Relaxed structures: Fd-3m ScNi2(100) on Im-3m W(100)

2 cells of ScNi2(100) on 5 of W(100), with [010] along [02-1]; the film is strained by +3.3% and +3.3% in the plane and −3.4% along its normal. The learned potential PET-MAD placed the film on the substrate, for up to three pairs of terminations. DFT then relaxed up to 6 Å on each side of the interface, with the rest of the substrate held and the rest of the film rigid, and the same atoms of each slab alone.

The interface (28 Ni, 14 Sc and 40 W atoms), relaxed in r2SCAN+rVV10:
82
Lattice="3.1589 6.3177 0 -6.3177 3.1589 0 0 0 35.84" pbc="T T F"
W -1.573 1.579 6.543
W -4.732 4.738 6.543
W -1.573 4.738 6.543
W 1.586 4.738 6.543
W -1.573 7.897 6.543
W -6.315 3.159 7.938
W -3.156 3.159 7.938
W 0.002 3.159 7.938
W -3.156 6.318 7.938
W 0.002 6.318 7.938
W -1.579 1.58 9.589
W -4.738 4.738 9.589
W -1.579 4.738 9.589
W 1.58 4.738 9.589
W -1.579 7.897 9.589
W 0 0 11.132
W -3.159 3.159 11.132
W 0 3.159 11.132
W -3.159 6.318 11.132
W 0 6.318 11.132
W -1.578 1.576 12.728
W -4.737 4.739 12.721
W -1.582 4.739 12.726
W 1.575 4.739 12.727
W -1.582 7.898 12.728
W -3.158 3.153 14.302
W -0.004 3.16 14.311
W -3.157 6.32 14.306
W -0.001 6.322 14.312
W -3.157 9.475 14.298
W -1.555 1.568 15.939
W -4.72 4.746 15.863
W -1.588 4.741 15.884
W 1.557 4.732 15.893
W -1.602 7.902 15.936
W -3.151 3.111 17.434
W -0.029 3.224 17.45
W -3.154 9.464 17.432
W -3.146 6.302 17.46
W 0.001 6.321 17.493
Ni -4.884 4.793 18.492
Ni -1.582 4.691 18.71
Ni 1.648 4.802 18.666
Sc -1.529 1.625 19.417
Sc -1.587 7.749 19.445
Ni -3.473 3.494 19.863
Ni -3.451 6.04 19.948
Ni 0.414 3.409 20.188
Ni -0.053 5.834 20.24
Ni -5.519 4.145 20.577
Sc 2.322 5.388 21.127
Sc -1.911 4.201 21.343
Ni 0.397 7.594 21.901
Ni -1.922 6.756 21.977
Ni -0.437 2.096 22.128
Ni -4.407 5.887 22.088
Sc -4.607 3.142 22.695
Sc 0.182 4.83 22.98
Ni 1.96 6.767 23.647
Ni -3.506 7.552 23.64
Ni -2.021 2.797 23.711
Ni -2.764 5.203 23.709
Sc 0.788 2.403 24.485
Sc -0.791 7.141 24.485
Ni -3.561 3.584 25.318
Ni -1.179 4.378 25.316
Ni 1.177 5.164 25.318
Ni -2.758 9.117 25.316
Sc -1.579 1.615 26.114
Sc -3.158 6.353 26.114
Ni 0.389 3.597 27.006
Ni -5.132 4.367 27.004
Ni -0.393 5.947 27.004
Ni -1.19 8.335 27.006
Sc -2.369 3.983 27.689
Sc 2.369 5.562 27.689
Ni -0.461 1.986 28.556
Ni -4.286 5.976 28.555
Ni -2.04 6.724 28.556
Ni 0.453 7.556 28.555
Sc -4.738 3.191 29.317
Sc 0.001 4.771 29.317

The strained slab of Fd-3m ScNi2(100) alone (28 Ni and 14 Sc atoms), relaxed in r2SCAN+rVV10:
42
Lattice="3.1589 6.3177 0 -6.3177 3.1589 0 0 0 24" pbc="T T F"
Ni -3.514 3.603 6.799
Ni -1.258 4.355 6.799
Ni 1.225 5.183 6.799
Ni -2.837 9.093 6.799
Sc -1.598 1.609 7.346
Sc -3.178 6.348 7.346
Ni 0.377 3.587 8.29
Ni -5.15 4.372 8.289
Ni -0.411 5.951 8.289
Ni -1.203 8.325 8.29
Sc -2.386 3.979 9.046
Sc 2.352 5.559 9.046
Ni -0.404 2.007 9.898
Ni -4.369 5.95 9.899
Ni -1.983 6.746 9.898
Ni 0.369 7.53 9.899
Sc -4.755 3.19 10.724
Sc -0.017 4.77 10.724
Ni -1.989 2.786 11.548
Ni -2.784 5.172 11.548
Ni 1.954 6.751 11.548
Ni -3.569 7.524 11.548
Sc 0.772 2.401 12.356
Sc -0.807 7.139 12.356
Ni -3.577 3.582 13.189
Ni -1.195 4.376 13.187
Ni 1.161 5.161 13.189
Ni -2.774 9.114 13.187
Sc -1.595 1.612 13.985
Sc -3.175 6.35 13.985
Ni 0.373 3.594 14.877
Ni -5.148 4.365 14.875
Ni -0.41 5.944 14.875
Ni -1.206 8.332 14.877
Sc -2.385 3.98 15.56
Sc 2.353 5.56 15.56
Ni -0.477 1.983 16.428
Ni -4.302 5.974 16.426
Ni -2.056 6.721 16.428
Ni 0.437 7.553 16.426
Sc -4.754 3.189 17.188
Sc -0.016 4.768 17.188

The interface (28 Ni, 14 Sc and 40 W atoms), relaxed in r2SCAN+rVV10:
82
Lattice="3.1589 6.3177 0 -6.3177 3.1589 0 0 0 36" pbc="T T F"
W -1.573 1.579 6.544
W -4.732 4.738 6.544
W -1.573 4.738 6.544
W 1.586 4.738 6.544
W -1.573 7.897 6.544
W -6.315 3.159 7.939
W -3.156 3.159 7.939
W 0.002 3.159 7.939
W -3.156 6.318 7.939
W 0.002 6.318 7.939
W -1.579 1.58 9.589
W -4.738 4.738 9.589
W -1.579 4.738 9.589
W 1.58 4.738 9.589
W -1.579 7.897 9.589
W 0 0 11.133
W -3.159 3.159 11.133
W 0 3.159 11.133
W -3.159 6.318 11.133
W 0 6.318 11.133
W -1.573 1.584 12.728
W -4.735 4.737 12.727
W -1.574 4.739 12.726
W 1.578 4.739 12.727
W -1.582 7.899 12.715
W -0.006 0.017 14.301
W -3.141 3.169 14.302
W 0.015 3.162 14.309
W -3.178 6.31 14.322
W -0.004 6.317 14.305
W -1.594 7.899 15.787
W -1.552 1.586 15.894
W -4.717 4.712 15.943
W -1.579 4.724 15.88
W 1.577 4.767 15.931
W 0.086 3.149 17.404
W -0.289 6.55 17.407
W -3.152 3.026 17.466
W -3.026 9.313 17.495
W -3.103 6.472 17.623
Ni -1.589 4.569 18.541
Ni -1.302 1.43 18.586
Sc 0.996 5.241 19.249
Sc -4.53 4.614 19.317
Ni -1.602 8.111 19.441
Ni -2.554 2.769 20.015
Ni -0.178 3.14 20.081
Ni -3.686 7.026 20.116
Sc -1.824 5.412 20.779
Sc -0.469 0.57 20.982
Ni -0.022 7.316 21.544
Ni -4.103 3.258 21.68
Ni 0.796 4.814 21.745
Ni -4.827 5.653 21.74
Sc -1.3 2.985 22.516
Sc -2.774 7.638 22.5
Ni -3.229 4.855 23.308
Ni -0.849 5.703 23.283
Ni 1.49 6.481 23.326
Ni -5.606 4.088 23.355
Sc -3.619 2.109 24.143
Sc 1.12 3.689 24.143
Ni -0.86 1.728 24.953
Ni -1.641 4.071 24.95
Ni -2.439 6.466 24.953
Ni -3.221 8.809 24.95
Sc -4.458 4.463 25.784
Sc 0.28 6.042 25.784
Ni -2.421 2.509 26.64
Ni -0.05 3.301 26.63
Ni -4.001 7.248 26.64
Ni -1.63 8.04 26.63
Sc -0.56 0.495 27.355
Sc -2.139 5.234 27.355
Ni -4.018 3.333 28.241
Ni 0.721 4.913 28.241
Ni -4.786 5.626 28.238
Ni -0.048 7.205 28.238
Sc -1.275 2.891 29.039
Sc -2.855 7.629 29.039
Ni 0.368 0.804 29.49
Ni -1.211 5.542 29.49

The strained slab of Fd-3m ScNi2(100) alone (28 Ni and 14 Sc atoms), relaxed in r2SCAN+rVV10:
42
Lattice="3.1589 6.3177 0 -6.3177 3.1589 0 0 0 24" pbc="T T F"
Ni -0.762 1.501 6.601
Ni -1.705 4.329 6.6
Sc -4.395 4.5 7.114
Sc 0.348 6.067 7.113
Ni -2.423 2.518 7.923
Ni -0.049 3.309 7.926
Ni -3.936 7.28 7.965
Ni -1.697 8.026 7.973
Sc -0.44 0.535 8.784
Sc -2.026 5.294 8.784
Ni -4.004 3.302 9.526
Ni 0.755 4.886 9.529
Ni -4.778 5.69 9.528
Ni -0.06 7.261 9.526
Sc -1.233 2.915 10.385
Sc -2.816 7.652 10.395
Ni -5.57 4.11 11.198
Ni -3.22 4.878 11.209
Ni -0.828 5.676 11.198
Ni 1.513 6.473 11.209
Sc -3.604 2.125 12.025
Sc 1.135 3.704 12.025
Ni -0.845 1.743 12.834
Ni -1.626 4.086 12.832
Ni -2.424 6.481 12.834
Ni -3.206 8.825 12.832
Sc -4.443 4.478 13.665
Sc 0.295 6.057 13.665
Ni -2.406 2.525 14.521
Ni -0.035 3.317 14.511
Ni -3.986 7.263 14.521
Ni -1.615 8.055 14.511
Sc -0.545 0.511 15.237
Sc -2.124 5.249 15.237
Ni -4.003 3.349 16.122
Ni 0.736 4.928 16.122
Ni -4.771 5.641 16.119
Ni -0.033 7.221 16.119
Sc -1.26 2.907 16.921
Sc -2.84 7.645 16.921
Ni 0.383 0.819 17.371
Ni -1.196 5.557 17.371

The interface (28 Ni, 14 Sc and 40 W atoms), relaxed in r2SCAN+rVV10:
82
Lattice="3.1589 6.3177 0 -6.3177 3.1589 0 0 0 35.84" pbc="T T F"
W -1.573 1.579 6.561
W -4.732 4.738 6.561
W -1.573 4.738 6.561
W 1.586 4.738 6.561
W -1.573 7.897 6.561
W -6.315 3.159 7.956
W -3.156 3.159 7.956
W 0.002 3.159 7.956
W -3.156 6.318 7.956
W 0.002 6.318 7.956
W -1.579 1.58 9.607
W -4.738 4.738 9.607
W -1.579 4.738 9.607
W 1.58 4.738 9.607
W -1.579 7.897 9.607
W 0 0 11.15
W -3.159 3.159 11.15
W 0 3.159 11.15
W -3.159 6.318 11.15
W 0 6.318 11.15
W -1.58 1.579 12.746
W -4.738 4.739 12.748
W -1.578 4.74 12.746
W 1.578 4.739 12.751
W -1.577 7.898 12.751
W -6.314 3.163 14.319
W -3.151 3.16 14.32
W -0.006 3.16 14.32
W -3.161 6.316 14.32
W 0.001 6.319 14.303
W -1.602 1.57 15.94
W -4.738 4.74 15.914
W 1.581 4.732 15.906
W -1.555 4.751 15.94
W -1.579 7.907 15.907
W -3.239 3.161 17.449
W 0.082 3.163 17.448
W 0.001 6.319 17.433
W -3.242 6.404 17.442
W -3.075 9.395 17.443
Ni 1.742 4.728 19.026
Ni -1.73 7.913 19.023
Sc -1.364 1.356 19.076
Sc -1.795 4.973 19.079
Sc -4.74 4.738 19.612
Ni -2.997 2.806 19.968
Ni -0.154 3.526 19.963
Sc 0.005 6.323 20.812
Ni 2.763 5.93 21.052
Ni -2.746 6.722 21.056
Ni -1.22 2.007 21.482
Ni -1.923 4.324 21.485
Sc -4.141 2.569 22.078
Sc 1.001 3.761 22.071
Ni 0.404 1.138 22.915
Ni -3.547 5.195 22.917
Ni -1.246 6.018 22.986
Ni 1.262 6.632 22.985
Sc -1.569 3.168 23.766
Sc -3.152 7.906 23.773
Ni 1.192 2.772 24.58
Ni -4.335 3.562 24.582
Ni 0.403 5.141 24.582
Ni -0.387 7.51 24.58
Sc -0.78 0.799 25.416
Sc -2.359 5.538 25.416
Ni -2.766 2.768 26.23
Ni -0.373 3.567 26.235
Ni 1.972 4.348 26.23
Ni -1.952 8.305 26.235
Sc -4.727 4.747 27.047
Sc 0.012 6.327 27.047
Ni -1.174 1.981 27.829
Ni -1.965 4.352 27.83
Ni 2.773 5.931 27.83
Ni -2.753 6.72 27.829
Sc -3.933 2.381 28.757
Sc 0.805 3.96 28.757
Ni 0.486 1.218 29.31
Ni -3.615 5.118 29.316
Ni -1.093 5.956 29.31
Ni 1.124 6.697 29.316

The strained slab of Fd-3m ScNi2(100) alone (28 Ni and 14 Sc atoms), relaxed in r2SCAN+rVV10:
42
Lattice="3.1589 6.3177 0 -6.3177 3.1589 0 0 0 24" pbc="T T F"
Sc -0.864 1.073 6.844
Sc -2.228 5.166 6.834
Ni -2.793 2.734 7.609
Ni -0.318 3.557 7.61
Ni 1.883 4.343 7.63
Ni -1.866 8.36 7.629
Sc -4.718 4.747 8.483
Sc 0.016 6.324 8.483
Ni 2.777 5.944 9.129
Ni -2.741 6.705 9.097
Ni -1.165 1.972 9.214
Ni -1.956 4.35 9.214
Sc -3.934 2.38 10.044
Sc 0.808 3.961 10.046
Ni 0.409 1.182 10.858
Ni -3.536 5.161 10.853
Ni -1.179 5.947 10.852
Ni 1.211 6.714 10.859
Sc -1.564 3.173 11.696
Sc -3.142 7.91 11.676
Ni 1.199 2.778 12.494
Ni -4.329 3.568 12.496
Ni 0.41 5.147 12.496
Ni -0.38 7.516 12.494
Sc -0.773 0.806 13.331
Sc -2.352 5.544 13.331
Ni -2.759 2.774 14.145
Ni -0.366 3.573 14.149
Ni 1.979 4.354 14.145
Ni -1.945 8.311 14.149
Sc -4.72 4.753 14.961
Sc 0.018 6.333 14.961
Ni -1.167 1.987 15.744
Ni -1.958 4.358 15.744
Ni 2.78 5.937 15.744
Ni -2.747 6.726 15.744
Sc -3.926 2.387 16.672
Sc 0.812 3.966 16.672
Ni 0.493 1.224 17.224
Ni -3.608 5.124 17.23
Ni -1.086 5.962 17.224
Ni 1.131 6.703 17.23
